Relaxed structures from a DFT study of the Co vacancy at the basal ⟨a⟩ edge dislocation in Co (P63/mmc)

They can include metastable forms and reference structures, such as a clean host or a free molecule. Learned potentials proposed many of the starting structures, and made any amorphous part.

The defect in the dipole's cell (Co743, net moment 1234 μB), relaxed in RPBE with the first 504 atoms held:
743
Lattice="39.1538 0 0 0.0682 24.4975 2.1788 0 0 8.7151" pbc="T T T"
Co 9.427 5.296 0.511
Co 12.111 5.293 0.528
Co 4.012 5.225 0.642
Co 6.728 5.303 0.561
Co 14.832 5.261 0.603
Co 19.924 0.987 0.742
Co 1.569 1.085 0.725
Co 17.309 1.12 0.718
Co 4.181 1.202 0.7
Co 14.694 1.227 0.691
Co 6.795 1.272 0.68
Co 9.428 1.291 0.673
Co 12.07 1.279 0.676
Co 25.227 4.828 0.71
Co 27.77 4.785 0.712
Co 30.311 4.782 0.713
Co 32.853 4.818 0.712
Co 22.678 4.904 0.705
Co 35.397 4.888 0.71
Co 20.113 5.01 0.694
Co 37.952 4.985 0.704
Co 1.378 5.101 0.686
Co 17.511 5.135 0.667
Co 27.724 0.73 0.791
Co 25.126 0.775 0.777
Co 22.529 0.862 0.76
Co 5.88 9.446 0.857
Co 10.704 9.447 0.927
Co 8.297 9.457 0.914
Co 13.114 9.45 0.887
Co 8.098 3.301 1.234
Co 10.758 3.294 1.22
Co 2.815 3.167 1.345
Co 16.056 3.208 1.316
Co 5.452 3.277 1.287
Co 13.414 3.287 1.257
Co 29.032 2.748 1.447
Co 23.881 2.838 1.432
Co 26.457 2.773 1.443
Co 31.605 2.765 1.446
Co 34.178 2.823 1.438
Co 21.295 2.939 1.408
Co 36.756 2.914 1.421
Co 0.197 3.033 1.391
Co 18.688 3.068 1.37
Co 26.546 6.84 1.409
Co 29.05 6.818 1.407
Co 31.555 6.834 1.409
Co 24.046 6.899 1.417
Co 34.058 6.886 1.416
Co 21.556 6.989 1.432
Co 36.555 6.968 1.428
Co 39.034 7.077 1.449
Co 24.162 10.996 1.392
Co 21.711 11.099 1.433
Co 21.816 15.221 1.413
Co 19.091 7.109 1.463
Co 2.326 7.209 1.496
Co 16.668 7.256 1.538
Co 19.27 11.233 1.478
Co 16.831 11.371 1.524
Co 19.377 15.364 1.459
Co 16.923 15.485 1.489
Co 7.018 15.61 1.521
Co 9.498 15.634 1.53
Co 11.977 15.621 1.527
Co 14.454 15.571 1.511
Co 4.726 7.351 1.606
Co 4.603 11.448 1.552
Co 7.053 11.51 1.598
Co 9.497 11.519 1.625
Co 11.937 11.513 1.614
Co 14.385 11.471 1.573
Co 7.105 7.394 1.748
Co 14.284 7.38 1.679
Co 9.499 7.357 1.81
Co 11.901 7.366 1.789
Co 8.084 5.301 2.708
Co 10.768 5.293 2.689
Co 13.466 5.29 2.739
Co 2.685 5.163 2.847
Co 16.184 5.202 2.819
Co 5.364 5.279 2.782
Co 24.104 8.946 2.848
Co 26.58 8.887 2.831
Co 24.179 13.047 2.793
Co 21.736 13.16 2.842
Co 21.909 17.282 2.842
Co 23.828 0.813 2.948
Co 21.228 0.921 2.93
Co 0.264 1.021 2.915
Co 2.875 1.147 2.892
Co 18.617 1.054 2.909
Co 5.487 1.244 2.867
Co 16.001 1.18 2.883
Co 8.109 1.286 2.854
Co 10.75 1.288 2.852
Co 13.384 1.26 2.861
Co 26.499 4.802 2.89
Co 29.041 4.779 2.891
Co 31.582 4.795 2.891
Co 34.124 4.849 2.89
Co 23.953 4.862 2.887
Co 36.673 4.933 2.886
Co 0.084 5.042 2.875
Co 21.398 4.954 2.88
Co 18.818 5.07 2.862
Co 21.639 9.041 2.872
Co 19.189 9.169 2.905
Co 2.234 9.27 2.934
Co 19.297 13.301 2.887
Co 16.854 13.429 2.932
Co 19.474 17.422 2.902
Co 17 17.535 2.927
Co 14.507 17.618 2.94
Co 6.996 17.656 2.944
Co 9.501 17.681 2.947
Co 12.005 17.668 2.946
Co 17.234 21.588 2.938
Co 4.356 21.657 2.92
Co 6.929 21.723 2.91
Co 12.077 21.736 2.91
Co 14.652 21.68 2.919
Co 9.502 21.751 2.907
Co 26.424 0.747 2.964
Co 16.754 9.315 2.956
Co 4.665 9.403 2.997
Co 14.325 9.43 3.032
Co 4.591 13.5 2.958
Co 14.402 13.522 2.971
Co 7.047 13.562 2.987
Co 9.499 13.581 2.998
Co 11.949 13.57 2.994
Co 22.46 21.324 3.022
Co 19.834 21.465 2.972
Co 9.501 9.449 3.107
Co 7.091 9.462 3.068
Co 11.908 9.45 3.091
Co 6.774 3.299 3.437
Co 9.428 3.297 3.399
Co 12.088 3.293 3.412
Co 1.503 3.099 3.549
Co 17.375 3.14 3.523
Co 4.133 3.23 3.496
Co 14.736 3.26 3.465
Co 25.169 2.801 3.617
Co 27.744 2.755 3.625
Co 30.319 2.752 3.626
Co 32.892 2.789 3.622
Co 22.59 2.884 3.6
Co 35.466 2.864 3.609
Co 19.995 3.001 3.57
Co 38.051 2.971 3.586
Co 27.798 6.824 3.586
Co 30.302 6.821 3.586
Co 22.799 6.94 3.602
Co 25.295 6.865 3.591
Co 32.807 6.855 3.591
Co 35.308 6.923 3.6
Co 20.319 7.046 3.622
Co 37.798 7.02 3.615
Co 1.109 7.141 3.646
Co 22.936 11.042 3.591
Co 25.389 10.961 3.555
Co 20.49 11.164 3.634
Co 23.031 15.149 3.56
Co 20.598 15.294 3.617
Co 15.861 19.616 3.647
Co 5.689 19.667 3.643
Co 8.231 19.712 3.642
Co 10.772 19.718 3.642
Co 13.314 19.685 3.644
Co 21.213 23.411 3.63
Co 18.601 23.545 3.607
Co 3.012 23.633 3.595
Co 5.606 23.722 3.579
Co 13.402 23.739 3.573
Co 15.998 23.662 3.589
Co 8.2 23.768 3.565
Co 10.802 23.773 3.561
Co 17.873 7.18 3.671
Co 3.531 7.281 3.721
Co 18.051 11.304 3.68
Co 3.38 11.396 3.708
Co 15.61 11.429 3.727
Co 18.152 15.428 3.654
Co 15.69 15.533 3.68
Co 5.779 15.585 3.692
Co 8.258 15.627 3.706
Co 10.738 15.632 3.709
Co 13.216 15.601 3.699
Co 23.664 19.266 3.73
Co 21.01 19.397 3.677
Co 18.421 19.517 3.656
Co 23.829 23.294 3.657
Co 15.473 7.331 3.782
Co 5.828 11.487 3.755
Co 8.277 11.519 3.794
Co 10.717 11.517 3.803
Co 13.16 11.499 3.775
Co 5.916 7.396 3.861
Co 13.095 7.382 3.925
Co 8.299 7.373 3.97
Co 10.701 7.354 3.988
Co 6.728 5.302 4.919
Co 9.427 5.296 4.868
Co 12.111 5.294 4.886
Co 14.694 1.227 5.049
Co 6.795 1.272 5.037
Co 9.428 1.291 5.031
Co 12.07 1.279 5.034
Co 1.378 5.101 5.043
Co 17.511 5.135 5.024
Co 4.011 5.226 4.999
Co 14.831 5.261 4.96
Co 25.342 8.911 5.017
Co 27.82 8.871 5.004
Co 22.87 8.989 5.038
Co 22.956 13.097 4.997
Co 20.517 13.23 5.044
Co 23.109 17.205 4.966
Co 27.724 0.73 5.149
Co 25.126 0.775 5.135
Co 22.529 0.862 5.118
Co 19.924 0.987 5.099
Co 1.569 1.085 5.083
Co 17.309 1.12 5.075
Co 4.181 1.202 5.058
Co 25.227 4.828 5.067
Co 27.77 4.785 5.07
Co 30.311 4.782 5.07
Co 32.853 4.818 5.07
Co 22.678 4.904 5.063
Co 35.397 4.888 5.068
Co 20.113 5.01 5.052
Co 37.952 4.985 5.061
Co 20.412 9.102 5.065
Co 1.014 9.201 5.09
Co 17.97 9.241 5.106
Co 3.45 9.34 5.14
Co 18.077 13.368 5.088
Co 15.628 13.481 5.131
Co 20.697 17.355 5.057
Co 18.241 17.482 5.096
Co 5.744 17.63 5.119
Co 13.257 17.647 5.123
Co 15.755 17.58 5.113
Co 8.248 17.673 5.125
Co 10.753 17.679 5.126
Co 18.531 21.53 5.132
Co 15.941 21.639 5.106
Co 5.642 21.695 5.093
Co 8.215 21.742 5.087
Co 10.789 21.749 5.087
Co 13.364 21.713 5.092
Co 5.88 9.446 5.214
Co 15.539 9.382 5.171
Co 13.114 9.45 5.245
Co 5.819 13.536 5.153
Co 8.274 13.576 5.174
Co 10.724 13.579 5.176
Co 13.175 13.552 5.164
Co 23.78 21.263 5.231
Co 21.144 21.395 5.174
Co 10.704 9.447 5.285
Co 8.297 9.457 5.272
Co 5.452 3.278 5.645
Co 8.099 3.301 5.591
Co 10.759 3.294 5.577
Co 13.414 3.287 5.615
Co 0.197 3.033 5.748
Co 18.688 3.068 5.727
Co 2.815 3.167 5.703
Co 16.056 3.208 5.674
Co 24.162 10.996 5.749
Co 6.902 23.75 5.75
Co 9.5 23.775 5.739
Co 12.103 23.761 5.744
Co 29.031 2.748 5.805
Co 23.881 2.838 5.789
Co 26.457 2.773 5.801
Co 31.605 2.765 5.803
Co 34.178 2.823 5.795
Co 21.295 2.939 5.766
Co 36.756 2.914 5.778
Co 26.546 6.84 5.767
Co 29.05 6.818 5.765
Co 31.555 6.834 5.767
Co 24.046 6.899 5.774
Co 34.058 6.886 5.774
Co 21.556 6.989 5.789
Co 36.555 6.968 5.786
Co 19.091 7.109 5.82
Co 39.034 7.077 5.806
Co 21.711 11.099 5.791
Co 19.27 11.233 5.835
Co 21.816 15.221 5.771
Co 19.377 15.364 5.816
Co 16.923 15.485 5.847
Co 19.71 19.459 5.843
Co 17.138 19.57 5.829
Co 6.96 19.694 5.821
Co 9.501 19.72 5.82
Co 12.043 19.706 5.822
Co 14.587 19.655 5.824
Co 22.522 23.348 5.822
Co 25.137 23.254 5.847
Co 19.906 23.478 5.797
Co 17.298 23.608 5.777
Co 4.309 23.683 5.766
Co 14.7 23.706 5.76
Co 2.326 7.209 5.854
Co 16.668 7.256 5.895
Co 4.603 11.448 5.91
Co 16.831 11.371 5.882
Co 14.385 11.471 5.93
Co 7.018 15.61 5.879
Co 9.498 15.634 5.888
Co 11.977 15.621 5.884
Co 14.454 15.571 5.869
Co 22.325 19.331 5.877
Co 4.726 7.352 5.964
Co 14.284 7.38 6.036
Co 7.053 11.51 5.956
Co 9.497 11.519 5.982
Co 11.937 11.513 5.972
Co 7.105 7.393 6.106
Co 11.901 7.366 6.147
Co 9.498 7.357 6.167
Co 10.768 5.293 7.047
Co 5.364 5.28 7.14
Co 8.084 5.301 7.065
Co 13.467 5.29 7.097
Co 2.875 1.147 7.249
Co 5.487 1.244 7.225
Co 16.001 1.18 7.24
Co 8.109 1.286 7.211
Co 10.75 1.288 7.21
Co 13.385 1.26 7.218
Co 26.499 4.802 7.247
Co 29.041 4.779 7.249
Co 31.582 4.795 7.249
Co 34.124 4.849 7.248
Co 23.953 4.862 7.244
Co 36.673 4.933 7.244
Co 0.084 5.042 7.233
Co 21.398 4.954 7.237
Co 18.818 5.07 7.22
Co 2.685 5.163 7.205
Co 16.184 5.202 7.176
Co 24.104 8.946 7.205
Co 26.58 8.887 7.188
Co 21.639 9.041 7.229
Co 24.179 13.047 7.151
Co 21.736 13.16 7.199
Co 19.297 13.3 7.245
Co 21.909 17.282 7.2
Co 26.424 0.747 7.322
Co 23.828 0.813 7.305
Co 21.228 0.921 7.288
Co 0.264 1.021 7.273
Co 18.617 1.054 7.266
Co 19.189 9.169 7.262
Co 2.234 9.27 7.291
Co 16.754 9.314 7.314
Co 16.854 13.429 7.289
Co 4.591 13.5 7.315
Co 14.402 13.522 7.328
Co 7.047 13.562 7.345
Co 19.474 17.422 7.259
Co 17.001 17.535 7.285
Co 14.507 17.618 7.297
Co 6.996 17.656 7.302
Co 9.501 17.681 7.305
Co 12.005 17.668 7.304
Co 19.834 21.465 7.33
Co 17.234 21.588 7.296
Co 4.356 21.658 7.278
Co 6.929 21.723 7.268
Co 12.077 21.736 7.267
Co 14.652 21.68 7.276
Co 9.502 21.751 7.265
Co 4.665 9.403 7.354
Co 14.325 9.43 7.389
Co 7.091 9.461 7.426
Co 11.908 9.45 7.449
Co 9.499 13.581 7.356
Co 11.949 13.57 7.351
Co 22.461 21.324 7.38
Co 9.501 9.449 7.464
Co 6.773 3.299 7.794
Co 9.428 3.296 7.756
Co 12.088 3.293 7.769
Co 14.736 3.26 7.823
Co 19.995 3.001 7.927
Co 38.051 2.971 7.944
Co 1.503 3.099 7.906
Co 17.375 3.14 7.881
Co 4.133 3.23 7.853
Co 27.798 6.824 7.944
Co 30.302 6.821 7.944
Co 25.295 6.865 7.948
Co 32.807 6.855 7.948
Co 22.936 11.042 7.948
Co 25.389 10.961 7.912
Co 23.031 15.149 7.917
Co 5.605 23.722 7.937
Co 13.402 23.739 7.93
Co 15.998 23.662 7.947
Co 8.2 23.768 7.922
Co 10.802 23.773 7.919
Co 25.169 2.801 7.975
Co 27.744 2.755 7.982
Co 30.319 2.752 7.983
Co 32.892 2.789 7.979
Co 22.59 2.884 7.958
Co 35.466 2.864 7.967
Co 22.799 6.94 7.959
Co 35.308 6.923 7.958
Co 20.319 7.046 7.98
Co 37.798 7.02 7.973
Co 1.109 7.141 8.003
Co 17.873 7.18 8.028
Co 20.49 11.164 7.992
Co 18.051 11.304 8.037
Co 20.598 15.294 7.975
Co 18.152 15.428 8.011
Co 15.69 15.532 8.037
Co 5.779 15.585 8.049
Co 21.01 19.397 8.035
Co 18.421 19.517 8.013
Co 15.861 19.616 8.005
Co 5.689 19.667 8
Co 8.231 19.712 7.999
Co 10.772 19.718 8
Co 13.314 19.685 8.001
Co 23.829 23.294 8.014
Co 21.214 23.411 7.987
Co 18.601 23.545 7.965
Co 3.012 23.633 7.953
Co 3.531 7.281 8.078
Co 15.473 7.33 8.139
Co 3.38 11.396 8.066
Co 15.61 11.429 8.085
Co 5.828 11.487 8.112
Co 13.16 11.5 8.132
Co 8.258 15.627 8.063
Co 10.738 15.632 8.067
Co 13.216 15.601 8.056
Co 23.664 19.265 8.088
Co 5.916 7.397 8.218
Co 8.276 11.519 8.152
Co 10.717 11.517 8.16
Co 8.298 7.372 8.327
Co 10.701 7.354 8.346
Co 13.095 7.382 8.282
Co 23.109 17.205 9.323
Co 25.342 8.911 9.374
Co 27.82 8.871 9.362
Co 22.87 8.989 9.395
Co 20.412 9.102 9.423
Co 1.014 9.201 9.448
Co 22.956 13.097 9.354
Co 20.517 13.23 9.401
Co 18.077 13.368 9.446
Co 20.697 17.355 9.415
Co 5.642 21.695 9.45
Co 8.215 21.742 9.444
Co 10.789 21.749 9.444
Co 13.364 21.713 9.449
Co 17.97 9.241 9.464
Co 3.45 9.34 9.498
Co 15.539 9.382 9.529
Co 5.819 13.536 9.511
Co 15.628 13.481 9.489
Co 8.274 13.576 9.531
Co 10.724 13.579 9.534
Co 13.175 13.551 9.521
Co 18.241 17.482 9.453
Co 5.744 17.63 9.477
Co 13.257 17.647 9.48
Co 15.755 17.58 9.471
Co 8.248 17.673 9.482
Co 10.753 17.679 9.484
Co 21.144 21.395 9.532
Co 18.531 21.53 9.49
Co 15.941 21.639 9.463
Co 23.78 21.263 9.588
Co 17.298 23.608 10.134
Co 4.309 23.683 10.124
Co 6.902 23.75 10.108
Co 14.7 23.706 10.117
Co 9.5 23.776 10.097
Co 12.103 23.761 10.102
Co 22.325 19.33 10.234
Co 19.71 19.459 10.2
Co 17.138 19.57 10.187
Co 6.96 19.694 10.178
Co 9.501 19.72 10.178
Co 12.043 19.706 10.179
Co 14.587 19.655 10.181
Co 22.522 23.348 10.18
Co 25.137 23.254 10.204
Co 19.906 23.478 10.154
Co 38.111 0.953 0.748
Co 30.327 0.724 0.79
Co 32.923 0.76 0.778
Co 35.513 0.837 0.763
Co 26.615 10.937 1.363
Co 29.066 10.919 1.354
Co 31.517 10.93 1.36
Co 33.97 10.979 1.391
Co 36.423 11.081 1.433
Co 33.869 15.149 1.401
Co 36.313 15.199 1.432
Co 38.872 11.202 1.472
Co 2.159 11.334 1.51
Co 38.758 15.335 1.468
Co 2.064 15.456 1.489
Co 4.538 15.55 1.506
Co 29.176 17.141 2.516
Co 31.667 17.107 2.543
Co 26.721 17.121 2.576
Co 26.63 12.991 2.745
Co 29.074 12.983 2.724
Co 31.513 12.976 2.741
Co 24.318 17.141 2.714
Co 29.059 8.865 2.823
Co 31.539 8.879 2.829
Co 34.019 8.931 2.847
Co 33.965 13.007 2.793
Co 34.218 0.793 2.948
Co 36.811 0.89 2.933
Co 36.489 9.02 2.869
Co 38.945 9.137 2.896
Co 36.398 13.149 2.852
Co 38.839 13.274 2.891
Co 2.133 13.399 2.925
Co 36.134 17.247 2.852
Co 38.626 17.39 2.917
Co 1.979 17.505 2.931
Co 4.486 17.595 2.939
Co 1.769 21.556 2.943
Co 29.025 0.723 2.972
Co 31.627 0.737 2.964
Co 35.681 21.27 3.03
Co 38.316 21.426 2.979
Co 25.1 21.222 3.078
Co 27.75 21.203 3.119
Co 30.411 21.197 3.116
Co 33.055 21.197 3.076
Co 27.883 15.052 3.418
Co 30.289 15.051 3.415
Co 27.842 10.925 3.535
Co 30.291 10.92 3.535
Co 32.69 15.004 3.48
Co 25.465 15.058 3.476
Co 32.743 10.944 3.554
Co 35.2 11.02 3.592
Co 37.647 11.141 3.63
Co 35.074 15.151 3.572
Co 37.526 15.27 3.632
Co 3.138 19.588 3.647
Co 36.943 23.37 3.633
Co 0.405 23.508 3.613
Co 0.938 11.269 3.668
Co 0.828 15.4 3.656
Co 3.299 15.506 3.675
Co 34.426 19.145 3.697
Co 37.121 19.346 3.68
Co 0.571 19.482 3.657
Co 26.449 23.227 3.673
Co 29.088 23.208 3.677
Co 31.724 23.213 3.675
Co 34.335 23.264 3.66
Co 26.386 19.202 3.796
Co 29.075 19.203 3.828
Co 31.746 19.187 3.808
Co 27.913 17.139 4.71
Co 30.34 17.149 4.685
Co 32.77 17.085 4.694
Co 25.506 17.114 4.815
Co 25.405 13.014 4.946
Co 27.853 12.985 4.908
Co 30.294 12.983 4.907
Co 32.739 12.991 4.948
Co 30.299 8.868 5.004
Co 32.779 8.9 5.018
Co 35.255 8.97 5.038
Co 35.189 13.088 4.996
Co 35.08 17.186 4.986
Co 30.327 0.725 5.149
Co 32.923 0.759 5.134
Co 35.513 0.838 5.118
Co 38.113 0.956 5.104
Co 37.718 9.077 5.061
Co 37.626 13.204 5.051
Co 0.913 13.336 5.086
Co 3.362 13.453 5.12
Co 37.455 17.324 5.085
Co 0.748 17.452 5.101
Co 3.239 17.554 5.114
Co 0.474 21.496 5.136
Co 3.065 21.61 5.108
Co 34.382 21.208 5.213
Co 37.015 21.36 5.177
Co 26.423 21.206 5.281
Co 29.078 21.208 5.302
Co 31.739 21.195 5.279
Co 31.493 15.045 5.619
Co 26.676 15.05 5.621
Co 29.086 15.056 5.586
Co 26.616 10.938 5.72
Co 29.066 10.919 5.71
Co 31.517 10.929 5.721
Co 24.25 15.093 5.696
Co 33.905 15.055 5.709
Co 33.974 10.979 5.753
Co 36.424 11.08 5.792
Co 38.872 11.201 5.829
Co 36.332 15.191 5.802
Co 38.769 15.333 5.827
Co 2.069 15.456 5.846
Co 38.444 19.429 5.846
Co 1.862 19.54 5.831
Co 4.415 19.631 5.823
Co 33.038 23.232 5.847
Co 35.639 23.31 5.826
Co 38.255 23.445 5.801
Co 1.71 23.574 5.782
Co 2.159 11.334 5.867
Co 4.539 15.55 5.862
Co 25.026 19.217 5.945
Co 33.115 19.18 5.931
Co 35.825 19.302 5.886
Co 27.764 23.214 5.856
Co 30.409 23.208 5.855
Co 27.735 19.203 6.001
Co 30.402 19.208 6
Co 31.512 17.138 6.849
Co 26.697 17.122 6.934
Co 29.104 17.148 6.872
Co 33.87 17.108 7.05
Co 26.629 12.992 7.102
Co 29.072 12.983 7.08
Co 31.515 12.988 7.1
Co 24.309 17.139 7.071
Co 29.059 8.865 7.181
Co 31.54 8.882 7.189
Co 34.018 8.935 7.207
Co 36.487 9.022 7.228
Co 33.964 13.031 7.154
Co 36.402 13.141 7.211
Co 38.843 13.268 7.248
Co 29.027 0.722 7.33
Co 31.627 0.737 7.321
Co 34.218 0.794 7.306
Co 36.811 0.892 7.292
Co 38.944 9.136 7.253
Co 2.135 13.397 7.282
Co 36.229 17.26 7.261
Co 38.665 17.392 7.277
Co 1.988 17.506 7.291
Co 4.488 17.596 7.297
Co 38.325 21.436 7.333
Co 1.772 21.558 7.3
Co 25.101 21.22 7.436
Co 33.067 21.202 7.423
Co 35.696 21.293 7.381
Co 27.752 21.203 7.478
Co 30.409 21.205 7.476
Co 32.687 15.046 7.839
Co 25.462 15.057 7.834
Co 27.878 15.051 7.776
Co 30.284 15.052 7.768
Co 27.842 10.924 7.892
Co 30.29 10.919 7.89
Co 32.742 10.958 7.915
Co 35.2 11.03 7.955
Co 37.651 11.137 7.989
Co 0.94 11.268 8.027
Co 35.106 15.133 7.951
Co 37.545 15.267 7.993
Co 0.837 15.398 8.017
Co 3.302 15.506 8.034
Co 37.143 19.372 8.039
Co 0.578 19.488 8.017
Co 3.14 19.589 8.005
Co 26.448 23.227 8.032
Co 29.086 23.208 8.037
Co 31.726 23.212 8.034
Co 34.338 23.269 8.021
Co 36.949 23.381 7.992
Co 0.408 23.511 7.971
Co 31.755 19.211 8.137
Co 34.473 19.225 8.095
Co 26.391 19.202 8.16
Co 29.079 19.203 8.192
Co 30.296 17.135 9.045
Co 27.895 17.136 9.08
Co 32.669 17.143 9.107
Co 25.499 17.113 9.175
Co 25.404 13.012 9.304
Co 27.851 12.982 9.265
Co 30.292 12.978 9.261
Co 32.746 13.026 9.307
Co 30.299 8.869 9.361
Co 32.779 8.9 9.374
Co 35.255 8.971 9.395
Co 37.718 9.077 9.419
Co 35.173 13.102 9.37
Co 37.62 13.199 9.409
Co 0.909 13.335 9.445
Co 34.986 17.189 9.404
Co 37.428 17.328 9.44
Co 3.361 13.453 9.479
Co 0.738 17.452 9.467
Co 3.236 17.554 9.473
Co 37.015 21.374 9.535
Co 0.473 21.499 9.495
Co 3.065 21.611 9.467
Co 26.427 21.203 9.641
Co 31.753 21.18 9.637
Co 34.373 21.228 9.585
Co 29.09 21.196 9.664
Co 29.073 15.051 9.945
Co 26.669 15.048 9.981
Co 31.47 15.037 9.972
Co 24.247 15.092 10.055
Co 1.711 23.573 10.141
Co 35.832 19.307 10.232
Co 38.44 19.429 10.205
Co 1.86 19.54 10.189
Co 4.415 19.63 10.181
Co 27.768 23.211 10.213
Co 30.412 23.203 10.212
Co 33.033 23.233 10.208
Co 35.641 23.313 10.187
Co 38.257 23.445 10.162
Co 25.026 19.219 10.301
Co 33.151 19.151 10.335
Co 27.753 19.201 10.362
Co 30.448 19.181 10.364
